Relaxed crystal structures

NaRuO4 (I41/a), relaxed in r2SCAN:
{"group": "I4_1/a", "origin": 2, "cell": {"a": 5.221, "c": 11.826}, "sites": [["Na", "4a", 0, 0.25, 0.125], ["Ru", "4b", 0, 0.25, 0.625], ["O", "16f", 0.1442, 0.0099, 0.7027]]}

RhSbO4 (I41md), relaxed in r2SCAN:
{"group": "I4_1md", "cell": {"a": 6.553, "c": 6.245}, "sites": [["Rh", "4a", 0, 0, 0], ["Sb", "4a", 0, 0, 0.4926], ["O", "8b", 0, 0.192, 0.7406], ["O", "8b", 0, 0.1924, 0.2511]]}

InWO4 (P2/c), relaxed in r2SCAN:
{"group": "P2/c", "cell": {"a": 4.895, "b": 5.753, "c": 5.137, "beta": 92.47}, "sites": [["In", "2f", 0.5, 0.6857, 0.25], ["W", "2e", 0, 0.1724, 0.25], ["O", "4g", 0.2597, 0.3787, 0.3928], ["O", "4g", 0.2147, 0.9028, 0.4511]]}

YReO4 (Cmcm), relaxed in r2SCAN:
{"group": "Cmcm", "cell": {"a": 3.775, "b": 15.371, "c": 5.406}, "sites": [["Y", "4c", 0, 0.3004, 0.25], ["Re", "4c", 0, 0.0829, 0.25], ["O", "4a", 0, 0, 0], ["O", "4c", 0, 0.5913, 0.25], ["O", "8f", 0, 0.1829, 0.001]]}

InWO4 (C2/m), relaxed in r2SCAN:
{"group": "C2/m", "cell": {"a": 9.713, "b": 6.071, "c": 4.863, "beta": 92.18}, "sites": [["In", "4i", 0.2694, 0, 0.4873], ["W", "4g", 0, 0.2246, 0], ["O", "8j", 0.1405, 0.2393, 0.2796], ["O", "4i", 0.1062, 0, 0.7945], ["O", "4i", 0.5842, 0, 0.8219]]}
